Relaxed crystal structures

Hg2TiO4 (Fddd), relaxed in r2SCAN+rVV10:
{"group": "Fddd", "origin": 2, "cell": {"a": 6.986, "b": 11.554, "c": 10.474}, "sites": [["Ti", "8a", 0.125, 0.125, 0.125], ["Hg", "16g", 0.125, 0.125, 0.4664], ["O", "32h", -0.0193, 0.037, 0.2317]]}

Hg2GeO4 (I41/a), relaxed in r2SCAN+rVV10:
{"group": "I4_1/a", "origin": 2, "cell": {"a": 6.224, "c": 10.508}, "sites": [["Ge", "4a", 0, 0.25, 0.125], ["Hg", "8e", 0, 0.25, 0.4557], ["O", "16f", 0.1056, 0.4464, 0.2286]]}

Ag2CrO4 (Fddd), relaxed in r2SCAN+rVV10:
{"group": "Fddd", "origin": 2, "cell": {"a": 6.362, "b": 12.146, "c": 9.719}, "sites": [["Cr", "8a", 0.125, 0.125, 0.125], ["Ag", "16g", 0.125, 0.125, 0.4716], ["O", "32h", -0.0254, 0.0482, 0.2259]]}

Hg2CrO4 (P2/c), relaxed in r2SCAN+rVV10:
{"group": "P2/c", "cell": {"a": 6.21, "b": 4.537, "c": 8.713, "beta": 92.18}, "sites": [["Hg", "4g", 0.1965, -0.0505, -0.0245], ["Cr", "2f", 0.5, 0.4582, 0.25], ["O", "4g", 0.2857, 0.6589, 0.2435], ["O", "4g", 0.4994, 0.2403, 0.0938]]}

Hg2GeO4 (C2/c), relaxed in r2SCAN+rVV10:
{"group": "C2/c", "cell": {"a": 6.739, "b": 21.223, "c": 6.407, "beta": 116.5}, "sites": [["Ge", "4e", 0, 0.0597, 0.25], ["Ge", "4e", 0, 0.6885, 0.25], ["Hg", "4e", 0, 0.5259, 0.25], ["Hg", "4e", 0, 0.8943, 0.25], ["Hg", "4e", 0, 0.3609, 0.25], ["Hg", "4e", 0, 0.2188, 0.25], ["O", "8f", 0.0825, 0.1143, 0.4812], ["O", "8f", 0.2163, 0.0084, 0.2849], ["O", "8f", 0.588, 0.1329, 0.4835], ["O", "8f", 0.6916, 0.2389, 0.2237]]}

Hg2GeO4 (Ccce), relaxed in r2SCAN+rVV10:
{"group": "Ccce", "origin": 2, "cell": {"a": 6.707, "b": 9.724, "c": 5.787}, "sites": [["Ge", "4a", 0, 0.25, 0.25], ["Hg", "8f", 0, 0.5958, 0.25], ["O", "16i", 0.135, 0.3686, 0.4232]]}

Hg2GeO4 (C2/c), relaxed in r2SCAN:
{"group": "C2/c", "cell": {"a": 6.726, "b": 22.078, "c": 6.403, "beta": 115.56}, "sites": [["Ge", "4e", 0, 0.0602, 0.25], ["Ge", "4e", 0, 0.6861, 0.25], ["Hg", "4e", 0, 0.527, 0.25], ["Hg", "4e", 0, 0.8981, 0.25], ["Hg", "4e", 0, 0.3591, 0.25], ["Hg", "4e", 0, 0.2173, 0.25], ["O", "8f", 0.0837, 0.1118, 0.4821], ["O", "8f", 0.2149, 0.0107, 0.2803], ["O", "8f", 0.592, 0.1339, 0.4858], ["O", "8f", 0.6903, 0.2343, 0.2177]]}

Cd2GeO4 (Cmcm), relaxed in r2SCAN:
{"group": "Cmcm", "cell": {"a": 5.918, "b": 9.377, "c": 6.737}, "sites": [["Ge", "4c", 0, 0.8501, 0.25], ["Cd", "4c", 0, 0.1711, 0.25], ["Cd", "4b", 0, 0.5, 0], ["O", "8g", 0.2316, 0.9713, 0.25], ["O", "8f", 0, 0.7396, 0.0419]]}

Cd2GeO4 (Cmcm), relaxed in r2SCAN+rVV10:
{"group": "Cmcm", "cell": {"a": 5.878, "b": 9.35, "c": 6.724}, "sites": [["Ge", "4c", 0, 0.8502, 0.25], ["Cd", "4c", 0, 0.1718, 0.25], ["Cd", "4b", 0, 0.5, 0], ["O", "8g", 0.2325, 0.9718, 0.25], ["O", "8f", 0, 0.7393, 0.0419]]}

Cd2GeO4 (Ama2), relaxed in r2SCAN+rVV10:
{"group": "Ama2", "cell": {"a": 6.701, "b": 9.306, "c": 5.852}, "sites": [["Cd", "4a", 0, 0, 0], ["Cd", "4b", 0.25, 0.1751, 0.4742], ["Ge", "4b", 0.25, 0.3512, 0.0156], ["O", "4b", 0.25, 0.4644, 0.7728], ["O", "4b", 0.25, 0.4823, 0.2377], ["O", "8c", 0.0421, 0.2404, 0.0528]]}

Cd2GeO4 (Pna21), relaxed in r2SCAN:
{"group": "Pna2_1", "cell": {"a": 6.708, "b": 9.378, "c": 5.845}, "sites": [["Cd", "4a", 0.0118, 0.2429, 0], ["Cd", "4a", 0.2082, 0.5761, 0.0311], ["Ge", "4a", 0.2225, 0.8986, 0.9867], ["O", "4a", 0.0087, 0.0023, -0.0023], ["O", "4a", 0.0783, 0.5145, 0.4185], ["O", "4a", 0.2265, 0.7654, 0.7686], ["O", "4a", 0.2482, 0.2892, 0.7315]]}

Cd2GeO4 (Pna21), relaxed in r2SCAN+rVV10:
{"group": "Pna2_1", "cell": {"a": 6.694, "b": 9.335, "c": 5.812}, "sites": [["Cd", "4a", 0.012, 0.2434, 0], ["Cd", "4a", 0.2076, 0.5754, 0.0308], ["Ge", "4a", 0.2221, 0.8987, 0.9859], ["O", "4a", 0.008, 0.0026, 0.9947], ["O", "4a", 0.0788, 0.5148, 0.4145], ["O", "4a", 0.2266, 0.7641, 0.7681], ["O", "4a", 0.2479, 0.2897, 0.7322]]}
